Relaxed surfaces of SrZn2Pd2 (I4/mmm)

Miller indices refer to the conventional cell with roughly a = 4.2 Å, c = 11.2 Å. A slab's termination, or an adsorbate's site, needn't be the most stable one. Unless it was free, the lattice is the bulk crystal's, which may come from another functional.

A (001) slab (8 Pd, 4 Sr and 8 Zn atoms), relaxed in r2SCAN:
20
Lattice="6.0549 0 0 0 6.0549 0 0 0 26.258" pbc="T T F"
Sr 0 0 8.164
Pd 3.027 0 9.195
Pd 0 3.027 9.195
Zn 1.696 1.696 10.457
Zn 4.359 1.696 10.457
Zn 1.696 4.359 10.457
Zn 4.359 4.359 10.457
Pd 0 0 11.347
Pd 3.027 3.027 12.193
Sr 3.027 0 13.129
Sr 0 3.027 13.129
Pd 0 0 14.065
Pd 3.027 3.027 14.911
Zn 1.331 1.331 15.801
Zn 4.724 1.331 15.801
Zn 1.331 4.724 15.801
Zn 4.724 4.724 15.801
Pd 3.027 0 17.063
Pd 0 3.027 17.063
Sr 3.027 3.027 18.094

A (001) slab with H added as an adsorbate (1 H, 8 Pd, 4 Sr and 8 Zn atoms), relaxed in r2SCAN with the first 13 atoms held:
21
Lattice="6.0549 0 0 0 6.0549 0 0 0 26.258" pbc="T T F"
Sr 0 0 6.914
Pd 3.027 0 7.945
Pd 0 3.027 7.945
Zn 1.696 1.696 9.207
Zn 4.359 1.696 9.207
Zn 1.696 4.359 9.207
Zn 4.359 4.359 9.207
Pd 0 0 10.097
Pd 3.027 3.027 10.943
Sr 3.027 0 11.879
Sr 0 3.027 11.879
Pd 0 0 12.815
Pd 3.027 3.027 13.661
Zn 1.38 1.304 14.529
Zn 4.674 1.304 14.529
Zn 1.385 4.755 14.529
Zn 4.67 4.755 14.529
Pd 0 3.034 15.652
Pd 3.027 6.051 15.937
Sr 3.027 3.009 16.927
H 3.027 0.367 17.573

A (001) slab with H added as an adsorbate (1 H, 8 Pd, 4 Sr and 8 Zn atoms), relaxed in r2SCAN with the first 13 atoms held:
21
Lattice="6.0549 0 0 0 6.0549 0 0 0 26.258" pbc="T T F"
Sr 0 0 6.914
Pd 3.027 0 7.945
Pd 0 3.027 7.945
Zn 1.696 1.696 9.207
Zn 4.359 1.696 9.207
Zn 1.696 4.359 9.207
Zn 4.359 4.359 9.207
Pd 0 0 10.097
Pd 3.027 3.027 10.943
Sr 3.027 0 11.879
Sr 0 3.027 11.879
Pd 0 0 12.815
Pd 3.027 3.027 13.661
Zn 4.714 1.341 14.421
Zn 1.401 1.276 14.57
Zn 4.779 4.654 14.57
Zn 1.336 4.719 14.687
Pd 3.193 0.068 15.883
Pd 5.987 2.862 15.883
H 4.729 1.326 16.406
Sr 2.973 3.081 16.872
